Relaxed structures: amorphous Ge15Se64S21

A learned potential made each cell by melting and quenching, and DFT then relaxed it at 0 K.

A cell of the glass, with its volume free (15 Ge, 21 S and 64 Se atoms), relaxed in r2SCAN+rVV10:
100
Lattice="14.3513 0 0 0 14.3513 0 0 0 14.3513" pbc="T T T"
Se 11.303 8.447 0.134
Ge 7.778 1.704 0.159
Se 2.841 5.856 0.259
S 8.311 6.009 0.285
Se 5.02 6.083 0.967
S 13.25 1.407 1.087
S 13.11 7.552 1.078
Se 6.738 14.194 1.195
Se 3.066 1.074 1.34
Ge 14.236 13.728 1.276
Se 5.436 8.371 1.531
Se 9.459 2.407 1.651
S 13.094 11.917 1.956
Se 8.338 10.343 2.227
Se 1.635 5.683 2.384
Se 1.931 13.639 2.452
Se 13.908 2.59 2.804
Se 6.298 11.284 2.917
Se 4.086 2.283 3.031
Ge 6.271 1.208 3.099
Se 9.955 5.771 3.099
Se 7.84 3.057 3.227
S 2.349 9.111 3.35
Se 2.97 6.996 3.694
Se 9.538 13.576 3.739
Ge 9.481 11.26 4.093
Se 11.954 2.719 4.198
S 9.569 7.573 4.239
Ge 12.979 12.007 4.185
S 11.492 10.368 4.535
Se 11.662 4.951 4.618
Ge 6.277 10.422 5.137
Se 6.487 14.302 5.127
Se 13.64 7.676 5.177
Ge 1.115 9.233 5.217
Se 12.853 14.183 5.151
Se 5.359 4.907 5.349
Se 5.777 8.128 5.347
Se 0.489 11.481 5.568
Ge 7.93 7.18 5.767
Ge 10.563 14.056 5.844
S 7.505 4.962 5.866
Se 1.979 0.493 6.049
S 8.338 10.734 5.976
Se 0.999 2.627 6.061
Se 0.451 5.909 6.149
Se 4.572 11.786 6.063
S 5.468 1.486 6.357
S 9.718 1.718 6.452
Se 2.398 8.453 7.063
Se 13.446 2.516 7.447
Se 4.243 4.427 7.385
Se 3.797 0.609 7.51
Se 10.447 12.427 7.605
S 8.784 7.788 7.743
Ge 3.642 10.357 7.713
Se 9.743 5.786 8.213
Se 14.218 6.18 8.45
Se 9.598 1.497 8.634
Se 4.519 6.372 8.677
Se 12.422 13.134 8.703
S 2.245 11.653 8.899
Se 7.832 14.341 8.949
Ge 14.323 3.889 9.154
Se 5.356 9.61 9.209
Se 6.108 1.466 9.68
Se 2.147 2.999 9.658
Se 6.546 6.147 9.81
Se 11.21 6.51 9.821
Se 13.1 9.834 9.76
S 5.672 11.638 10.074
Se 10.953 10.172 10.587
Se 1.406 7.952 10.739
Ge 3.551 12.049 10.677
Se 11.634 13.958 10.737
S 12.971 3.862 10.946
S 13.629 8.186 11.234
S 3.355 14.206 11.272
Se 9.497 6.764 11.522
Se 5.435 0.495 11.703
Se 2.465 3.979 11.736
Se 13.736 1.972 11.806
S 8.933 3.592 11.917
Se 5.737 6.096 12.039
Ge 11.603 11.939 12.059
Se 8.682 1.388 12.351
Se 2.749 8.84 12.443
S 2.699 11.058 12.498
Se 8.166 11.664 12.455
Se 7.655 9.403 12.787
S 13.623 11.422 12.926
Ge 7.324 4.658 13.091
Se 1.096 2.659 13.252
Se 0.138 13.419 13.256
Ge 10.316 6.384 13.724
Se 10.015 12.26 13.815
Se 13.708 6.079 13.933
Se 5.561 9.603 13.922
S 6.123 3.171 14.218
Se 11.851 4.63 14.189

A cell of the glass, with its volume free (15 Ge, 21 S and 64 Se atoms), relaxed in r2SCAN+rVV10:
100
Lattice="14.5136 0 0 0 14.5136 0 0 0 14.5136" pbc="T T T"
S 7.941 6.377 0.003
Se 10.819 8.47 0.033
Se 11.295 4.039 0.308
Se 0.083 12.527 0.845
Se 14.244 7.474 0.943
S 9.607 6.852 1.027
Se 4.912 8.153 1.046
Ge 8.715 12.025 0.985
Se 6.417 12.514 1.048
Se 3.126 6.619 1.163
S 10.211 13.673 1.207
Se 2.998 2.771 1.71
S 8.335 2.07 1.794
Se 1.8 0.765 2.046
S 3.089 13.493 2.106
Se 3.743 9.957 2.188
S 9.244 10.503 2.545
Se 11.213 4.065 2.637
Se 7.442 9.203 2.578
Ge 5.818 10.959 2.762
Ge 9.489 0.456 2.862
Se 6.08 4.826 2.918
Se 13.178 6.98 2.943
Se 14.395 11.375 2.885
S 13.224 4.781 3.216
Ge 6.968 2.74 3.444
Se 2.246 4.028 3.55
Se 11.518 1.095 3.941
S 5.406 1.198 3.904
Se 3.047 12.379 4.047
S 8.382 13.621 4.255
Ge 4.285 4.733 4.515
Se 14.03 13.043 4.504
Se 5.273 12.105 4.826
Se 11.747 13.399 4.846
S 4.059 6.867 5.173
Ge 7.071 0.603 5.296
S 8.145 2.565 5.351
Se 8.519 10.029 5.699
S 1.669 1.307 5.87
Se 14.381 2.533 5.906
Se 14.251 6.321 6.536
Se 7.593 6.351 6.496
Se 4.823 3.796 6.658
Se 1.087 4.474 6.735
Se 11.208 3.863 6.836
Ge 5.269 6.109 6.912
Se 9.242 11.726 7.167
Ge 7.697 8.543 7.36
Se 1.372 11.756 7.373
Se 6.524 14.234 7.407
Se 12.522 9.731 7.655
Se 5.456 9.272 7.778
Se 2.383 1.021 7.948
Se 10.632 5.89 7.889
Se 13.247 14.288 8.01
Se 10.03 0.308 8.531
Ge 12.898 6.341 8.536
Ge 10.459 10.34 8.629
Ge 0.959 13.736 8.616
Ge 11.206 2.379 8.717
Se 7.805 1.126 8.771
Se 4.749 7.331 8.893
S 13.283 1.672 9.213
Se 2.27 10.556 9.205
Se 9.111 8.485 9.272
Se 13.213 8.49 9.532
Se 4.146 11.909 9.754
S 6.524 4.37 9.996
S 4.859 1.285 10.158
Se 13.509 4.851 10.326
S 10.649 11.676 10.404
Se 2.606 4.29 10.524
Se 10.215 3.12 10.743
Se 12.808 12.046 10.692
Se 7.229 12.8 10.838
Ge 4.753 3.385 10.988
Se 0.929 13.636 11.012
S 1.738 2.311 11.213
Se 7.096 6.066 11.237
Se 11.424 5.096 11.388
Ge 2.988 12.64 11.696
Se 3.305 9.014 11.77
Se 6.421 10.904 11.919
Ge 5.349 0.827 12.293
Se 1.565 7.524 12.3
Se 13.266 10.555 12.463
Se 7.526 14.43 12.538
S 13.213 2.01 12.589
Se 8.383 9.819 12.752
Se 8.508 4.951 12.856
S 5.141 2.906 13.149
Se 0.891 2.399 13.202
Se 2.909 10.798 13.237
S 3.819 14.045 13.25
S 9.494 11.552 13.446
Se 2.822 5.909 13.469
Se 12.598 7.211 13.751
Se 12.602 11.84 14.309
Se 12.126 1.804 14.407

A cell of the glass, with its volume free (15 Ge, 21 S and 64 Se atoms), relaxed in r2SCAN+rVV10:
100
Lattice="14.4907 0 0 0 14.4907 0 0 0 14.4907" pbc="T T T"
Se 0.08 11.998 0.021
Se 6.467 13.014 0.032
Se 1.857 5.219 0.168
Se 13.562 8.767 0.241
Se 13.404 6.415 0.312
S 11.505 3.327 0.493
Se 11.355 9.394 0.672
Ge 9.358 3.587 1.074
Se 5.044 8.631 1.192
Se 6.625 6.888 1.36
Ge 11.29 1.297 1.482
Se 3.845 0.703 1.705
Se 8.957 1.367 1.84
Ge 5.137 5.065 1.752
S 3.208 11.359 1.911
Ge 0.978 11.669 2.25
S 6.36 3.275 2.346
Ge 1.713 4.913 2.537
S 9.419 5.128 2.718
Ge 3.323 13.294 3.03
Se 1.211 2.641 3.194
Se 7.32 11.255 3.176
Se 12.725 5.028 3.254
Se 12.717 0.911 3.367
Se 14.372 9.949 3.439
S 3.285 1.939 3.464
Se 3.704 5.659 3.529
Se 0.158 6.382 3.545
S 1.136 13.483 3.545
Se 8.482 9.268 3.585
Ge 7.726 4.236 3.843
Se 11.212 11.624 3.823
Se 9.718 13.436 4.172
Se 4.515 9.151 4.591
S 6.661 5.952 4.793
Ge 5.709 11.17 4.937
Se 11.104 0.628 5.049
Se 4.66 13.315 4.999
Se 10.184 9.97 5.085
Se 12.341 4.162 5.365
Se 8.334 2.631 5.47
Se 0.693 10.761 5.574
Se 6.104 2.739 6.209
Se 11.286 6.148 6.219
S 1.845 4.154 6.511
Se 5.885 5.022 6.682
S 3.11 2.59 6.846
Se 4.206 8.451 6.821
Se 0.724 8.844 6.869
S 6.827 11.111 6.875
Se 14.086 1.072 6.994
S 8.117 7.853 7.204
S 12.447 12.302 7.5
Ge 6.324 9.097 7.698
Ge 1.794 1.106 7.928
Se 13.151 8.515 8.011
Se 2 13.198 8.049
Se 1.504 5.42 8.291
Ge 14.092 13.557 8.299
Ge 10.865 5.273 8.392
Se 6.12 13.989 8.384
Se 12.589 3.688 8.621
Se 8.717 4.343 8.728
Se 3.682 6.123 9.043
Ge 8.421 6.665 9.079
Se 8.335 14.151 9.122
Se 9.566 10.604 9.292
Ge 11.802 11.4 9.467
S 4.969 0.903 9.656
Se 11.485 1.928 9.693
S 10.565 7.116 9.678
Se 1.085 2.077 9.991
Se 13.364 9.707 10.045
Se 6.152 9.228 10.075
Se 6.539 6.946 10.473
Se 8.569 12.307 10.579
Se 13.934 13.547 10.699
Se 2.413 11.348 10.796
S 4.572 11.845 10.834
S 11.786 13.069 10.963
Se 3.162 6.174 11.326
Ge 4.652 14.017 11.441
S 2.665 2.211 11.509
Se 1.44 7.782 11.47
S 11.462 2.536 11.815
Se 14.254 4.704 11.771
Se 13.536 2.53 12.505
Se 2.092 9.757 12.522
Se 2.707 0.276 12.593
Se 9.479 5.58 12.568
Se 6.684 14.407 12.648
S 12.821 6.027 12.67
Se 10.457 9.072 12.973
S 8.788 7.715 13.068
Se 5.416 9.575 13.579
Se 8.012 4.181 13.689
Se 7.323 10.932 13.841
Se 11.654 14.04 14.403
S 13.874 14.071 14.38
Se 3.931 4.055 14.465

A cell of the glass, with its volume free (15 Ge, 21 S and 64 Se atoms), relaxed in r2SCAN+rVV10:
100
Lattice="14.5652 0 0 0 14.5652 0 0 0 14.5652" pbc="T T T"
Ge 10.607 9.197 0.155
Se 4.778 1.534 0.329
S 0.106 13.471 0.259
S 1.883 6.507 0.368
Se 6.948 5.117 0.702
Se 10.168 6.959 0.876
Ge 2.462 11.377 0.944
Se 4.687 10.629 1.343
Ge 3.537 5.422 1.422
S 6.463 7.118 1.525
Ge 13.359 10.541 1.542
Se 1.965 13.651 1.47
Se 13.038 12.906 1.62
Se 9.518 14.193 1.595
Se 0.14 6.104 1.669
Se 5.264 14.277 1.741
Ge 8.101 1.504 1.777
Ge 0.664 3.777 1.798
Se 1.001 9.835 2.039
Se 10.069 10.638 1.99
Se 9.783 3.075 2.44
S 2.777 3.654 2.544
Se 4.945 6.53 3.011
Se 13.7 2.632 3.212
Se 11.869 9.65 3.182
Se 6.341 1.072 3.343
Se 12.164 5.765 3.696
Se 8.346 4.443 3.752
Se 11.883 0.13 4.697
S 13.405 4.245 4.695
S 9.197 7.679 4.738
Ge 10.071 5.621 4.86
Se 3.068 9.214 4.923
Se 5.884 12.075 4.91
Se 13.574 13.18 4.997
S 7.02 10.194 5.147
Se 0.819 9.8 5.291
Se 9.905 13.532 5.538
Se 8.625 0.865 5.618
Se 5.746 3.511 5.677
Se 2.244 4.15 5.741
S 3.772 2.582 5.952
Ge 4.019 11.104 6.038
S 2.592 12.79 6.235
S 10.718 10.465 6.518
Ge 9.857 8.413 6.756
Se 10.536 5.012 7.13
Se 11.677 7.079 7.44
Ge 6.967 10.23 7.412
Se 13.737 13.357 7.415
S 0.712 9.838 7.507
Se 9.436 2 7.586
Se 6.631 4.195 7.76
Ge 1.111 12.039 7.756
S 4.819 10.348 8.008
Se 13.98 2.269 8.148
Ge 1.978 4.688 8.05
Se 7.976 8.261 8.23
Se 8.07 12.192 8.209
S 2.688 6.786 8.332
Se 14.208 4.587 8.503
Se 10.217 11.253 8.527
S 7.505 2.341 8.564
Se 4.955 14.224 8.747
S 3.09 3.103 9.203
Se 2.801 14.51 9.525
Se 1.928 12.344 9.964
S 0.122 1.411 10.078
Se 9.095 5.44 10.059
Se 13.572 7.875 10.089
Se 10.697 3.657 10.303
Ge 2.579 7.205 10.541
Se 6.244 0.206 10.728
Se 4.057 4.278 10.783
Se 12.566 13.18 10.844
S 4.622 8.123 10.866
S 12.903 6.011 11.08
Se 10.271 13.149 11.084
Se 0.859 8.684 11.298
Se 13.136 0.882 11.503
Se 9.498 2.1 11.494
S 2.365 5.318 11.739
Se 8.128 5.441 12.203
Se 6.288 11.408 12.263
Se 5.277 13.585 12.411
Se 9.424 9.155 12.66
S 12.048 6.365 12.886
Ge 9.827 6.846 13.072
Se 4.873 8.017 13.06
Se 2.416 11.215 13.143
Se 10.297 12.267 13.324
Ge 4.599 10.332 13.527
Se 9.935 2.841 13.701
Se 13.182 3.284 13.658
Se 4.897 4.793 14.12
Se 7.018 1.92 14.222
S 12.761 9.613 14.173
Se 0.755 2.65 14.279
Se 11.71 1.541 14.521
Se 8.404 12.886 14.502

A cell of the glass, with its volume free (15 Ge, 21 S and 64 Se atoms), relaxed in r2SCAN+rVV10:
100
Lattice="14.3971 0 0 0 14.3971 0 0 0 14.3971" pbc="T T T"
Se 12.388 9.09 0.003
Se 8.732 0.832 0.103
Se 6.175 2.255 0.425
Se 10.997 3.222 0.374
S 7.559 13.377 0.585
Se 0.836 6.821 0.954
Se 6.343 4.598 1.094
Ge 14.211 10.16 1.124
Se 2.092 0.731 1.24
Se 13.516 12.451 1.208
Se 4.662 7.99 1.62
Ge 0.934 13.372 2.427
Se 10.238 2.989 2.619
Se 10.161 11.998 2.571
Se 14.116 3.422 2.716
Se 3.795 0.056 2.767
Se 3.559 3.419 2.844
Se 11.746 6.491 2.771
Se 6.26 11.37 2.781
Se 2.955 12.194 2.857
Ge 14.027 7.11 3.01
Se 3.113 7.101 3.188
Se 8.362 8.516 3.182
Se 5.775 4.332 3.288
Ge 6.032 9.044 3.271
Se 14.181 9.458 3.433
Ge 12.031 4.264 3.51
Se 12.617 0.572 3.734
Ge 8.408 10.86 3.67
Ge 11.147 13.188 4.394
S 0.146 14.157 4.395
Se 2.91 9.017 4.534
Ge 0.677 4.099 4.768
S 0.588 6.339 4.904
Se 2.821 3.139 5.046
Se 8.488 5.351 5.268
Se 5.077 8.682 5.429
S 10.739 8.294 5.526
S 9.583 14.298 5.577
Se 8.684 3.102 5.763
S 11.964 4.347 5.781
Se 12.203 11.6 5.782
S 8.284 11.267 5.882
Se 6.419 2.501 6.533
Se 13.689 3.138 6.455
Se 1.434 11.904 6.644
Ge 9.313 9.516 6.747
Se 2.565 14.099 6.861
S 5.76 4.422 7.277
S 7.58 8.211 7.278
Se 4.852 11.598 7.395
S 12.542 13.051 7.409
Ge 8.585 6.236 7.504
Ge 11.603 8.008 7.594
Ge 10.496 13.97 7.609
S 13.862 7.971 7.695
Se 2.76 10.663 8.056
S 4.149 13.547 8.237
S 10.622 6.15 8.425
Se 11.338 1.614 8.465
Se 10.696 9.927 8.638
Se 9.376 2.776 8.931
Se 7.113 5 8.953
Se 8.876 12.9 8.972
Se 4.562 8.051 9.115
S 14.186 9.289 9.228
S 1.747 3.136 9.329
Se 12.829 4.306 9.913
S 13.702 0.478 10.339
Se 3.228 6.519 10.319
Se 1.312 13.919 10.343
S 7.803 9.355 10.508
Ge 14.364 2.623 10.604
Se 3.374 2.765 10.826
Se 14.338 8.025 11.072
Ge 5.702 8.877 11.061
Se 10.061 13.338 11.054
Se 7.027 1.352 11.274
Se 9.199 2.256 11.259
S 2.076 7.905 11.609
Se 4.466 10.846 11.718
Se 9.902 5.378 11.823
S 5.924 12.494 11.794
Se 10.788 7.637 11.907
Se 11.076 11.373 11.891
S 11.817 4.417 11.975
Ge 8.826 8.887 12.433
Se 0.817 11.191 12.407
Se 5.871 2.901 12.523
Se 2.511 4.176 12.486
Se 5.738 6.978 12.513
Se 1.721 13.428 12.573
Se 0.561 2.908 12.921
S 9.597 10.741 13.421
Se 5.688 13.407 13.832
Se 10.795 14.02 13.871
Se 13.34 6.91 13.974
Se 7.324 7.92 14.008
Se 1.802 10.06 14.161
Se 12.344 1.384 14.369

A cell of the glass, with its volume free (15 Ge, 21 S and 64 Se atoms), relaxed in r2SCAN+rVV10:
100
Lattice="14.3942 0 0 0 14.3942 0 0 0 14.3942" pbc="T T T"
S 4.766 12.759 0.027
Se 13.443 1.487 0.051
Se 3.854 8.206 0.118
Ge 13.886 12.474 0.839
Se 12.127 14.092 0.919
Se 12.96 10.264 1.07
Ge 6.737 12.97 1.108
Se 5.541 1.853 1.468
Se 2.782 9.823 1.491
Se 11.692 4.552 1.936
S 7.178 10.932 1.915
Se 9.797 7.792 2.016
Se 3.336 1.372 2.089
S 2.874 5.048 2.23
Se 6.642 5.963 2.361
Se 1.099 8.537 2.508
Se 1.086 13.101 2.493
Se 6.848 0.325 2.715
Se 11.794 6.801 2.689
Se 10.723 11.715 3.059
Se 8.659 3.206 3.35
Ge 4.676 5.262 3.531
S 10.83 3.411 3.618
Ge 2.028 6.647 3.571
Se 13.871 14.274 3.838
Se 0.084 3.619 3.958
S 7.912 5.214 3.996
Ge 7.578 11.333 4.093
Ge 3.452 2.179 4.349
Se 9.231 13.017 4.373
Se 12.595 11.378 4.483
S 5.244 3.461 4.72
Se 0.054 5.859 4.662
Se 6.302 8.324 4.842
S 3.788 6.757 4.983
Se 8.443 9.339 5.008
Se 12.757 9.145 5.122
S 5.692 11.979 5.079
S 1.531 2.774 5.379
Se 3.875 0.257 5.67
Se 2.826 9.682 5.941
Se 0.48 14.221 5.922
Se 10.114 6.336 6.011
Ge 5.162 10.03 6.036
Se 11.414 1.431 6.366
S 7.546 0.451 7.015
Se 0.239 12.081 6.972
Ge 5.357 0.913 7.356
Se 8.367 3.798 7.442
S 8.418 6.051 7.353
Se 12.011 6.683 7.368
Se 12.081 9.017 7.432
Se 2.467 11.563 7.371
Se 11.572 3.184 7.907
Se 11.558 14.035 7.896
Se 5.056 3.165 8.108
S 7.628 11.252 8.141
Se 5.729 10.177 8.362
Se 13.774 2.78 8.651
S 4.385 6.677 8.707
Ge 7.163 13.394 8.686
Se 2.734 5.269 9.023
S 4.986 13.787 8.979
Ge 13.33 0.517 9.279
S 1.01 14.022 9.482
Se 0.196 9.638 9.573
Se 8.427 3.298 9.658
Se 9.425 9.177 9.834
S 1.265 6.716 9.868
Se 5.994 3.019 10.187
Se 13.061 11.243 10.292
Se 8.524 14.03 10.52
Se 4.877 7.191 10.813
Se 2.222 10.125 10.791
Se 11.138 7.911 10.863
S 12.322 0.147 11.246
Se 1.562 0.987 11.185
Ge 2.62 7.852 11.297
S 6.632 10.902 11.777
Ge 12.041 9.857 11.944
Se 11.184 3.879 12.016
Ge 8.611 9.888 11.962
Ge 7.143 13.047 12.144
Se 0.15 3.746 12.213
Se 3.676 3.938 12.392
Ge 14.136 0.211 12.556
Se 5.002 13.992 12.594
Se 7.98 2.498 13.018
Se 7.172 4.753 13.027
Se 12.766 5.25 12.974
Se 10.34 11.145 12.988
S 0.458 12.586 13.234
Se 8.031 7.989 13.293
S 2.253 7.174 13.423
Se 13.691 9.156 13.541
Se 1.872 3.105 13.677
Se 10.177 2.585 13.782
S 8.32 13.442 13.998
Se 5.129 4.804 14.109
Se 10.161 7.452 14.05
